Relaxed crystal structures

MoOF3 (Cm), relaxed in r2SCAN+U+rVV10:
{"group": "Cm", "cell": {"a": 5.554, "b": 8.031, "c": 5.56, "beta": 90.1}, "sites": [["Mo", "2a", 0, 0, 0], ["Mo", "2a", 0.4527, 0, 0.501], ["O", "2a", 0.1994, 0, 0.2407], ["O", "2a", 0.2005, 0, 0.7599], ["F", "2a", 0.7046, 0, 0.2515], ["F", "2a", 0.7093, 0, 0.7652], ["F", "4b", 0.4223, 0.2769, 0.0099], ["F", "4b", 0.4543, 0.2342, 0.5099]]}

NbMoF8 (Cmmm), relaxed in r2SCAN+U+rVV10:
{"group": "Cmmm", "cell": {"a": 5.718, "b": 7.592, "c": 5.735}, "sites": [["Mo", "2a", 0, 0, 0], ["Nb", "2c", 0.5, 0, 0.5], ["F", "4i", 0, 0.2603, 0], ["F", "4j", 0, 0.2544, 0.5], ["F", "8o", 0.2559, 0, 0.2676]]}

MoOF2 (Cmcm), relaxed in r2SCAN+U+rVV10:
{"group": "Cmcm", "cell": {"a": 4.081, "b": 12.92, "c": 3.797}, "sites": [["Mo", "4c", 0, 0.103, 0.25], ["O", "4c", 0, 0.9361, 0.25], ["F", "4c", 0, 0.5989, 0.25], ["F", "4c", 0, 0.2474, 0.25]]}

MoOF3 (Imm2), relaxed in r2SCAN+U+rVV10:
{"group": "Imm2", "cell": {"a": 3.969, "b": 7.689, "c": 4.124}, "sites": [["Mo", "2a", 0, 0, 0], ["O", "2a", 0, 0, 0.4033], ["F", "2b", 0, 0.5, 0.4078], ["F", "4d", 0, 0.2342, 0.8635]]}

LiMoOF4 (P4/n), relaxed in r2SCAN+U+rVV10:
{"group": "P4/n", "origin": 2, "cell": {"a": 6.489, "c": 4.06}, "sites": [["Li", "2b", 0.25, 0.75, 0.5], ["Mo", "2c", 0.25, 0.25, 0.1377], ["O", "2c", 0.25, 0.25, 0.7239], ["F", "8g", 0.528, 0.3331, 0.2466]]}

BeMoOF4 (P4/n), relaxed in r2SCAN+U+rVV10:
{"group": "P4/n", "origin": 2, "cell": {"a": 6.453, "c": 7.646}, "sites": [["Be", "2a", 0.25, 0.75, 0], ["Be", "2b", 0.25, 0.75, 0.5], ["Mo", "2c", 0.25, 0.25, 0.1122], ["Mo", "2c", 0.25, 0.25, 0.6128], ["O", "2c", 0.25, 0.25, 0.3754], ["O", "2c", 0.25, 0.25, 0.8495], ["F", "8g", 0.0598, 0.8153, 0.3884], ["F", "8g", 0.0628, 0.8186, 0.887]]}

NbMoO2F6 (C2), relaxed in r2SCAN+U+rVV10:
{"group": "C2", "cell": {"a": 8.812, "b": 4.016, "c": 8.013, "beta": 117.04}, "sites": [["Mo", "2a", 0, 0, 0], ["Nb", "2b", 0, 0.973, 0.5], ["O", "2a", 0, 0.4158, 0], ["O", "2b", 0, 0.4061, 0.5], ["F", "4c", 0.0011, 0.9122, 0.2488], ["F", "4c", 0.2314, 0.8743, 0.1141], ["F", "4c", 0.2352, 0.8815, 0.6192]]}

ZrMoO2F6 (Amm2), relaxed in r2SCAN+U+rVV10:
{"group": "Amm2", "cell": {"a": 5.853, "b": 7.708, "c": 5.581}, "sites": [["Mo", "2a", 0, 0, 0], ["Zr", "2b", 0.5, 0, 0.4729], ["O", "4c", 0.2314, 0, 0.1873], ["F", "4c", 0.2281, 0, 0.6917], ["F", "4d", 0, 0.2313, 0.9132], ["F", "4e", 0.5, 0.2415, 0.3717]]}

SnMoO2F6 (Amm2), relaxed in r2SCAN+U+rVV10:
{"group": "Amm2", "cell": {"a": 5.625, "b": 7.944, "c": 5.607}, "sites": [["Mo", "2a", 0, 0, 0], ["Sn", "2b", 0.5, 0, 0.4607], ["O", "4c", 0.2384, 0, 0.193], ["F", "4c", 0.2369, 0, 0.7035], ["F", "4d", 0, 0.2247, 0.9204], ["F", "4e", 0.5, 0.2391, 0.4554]]}
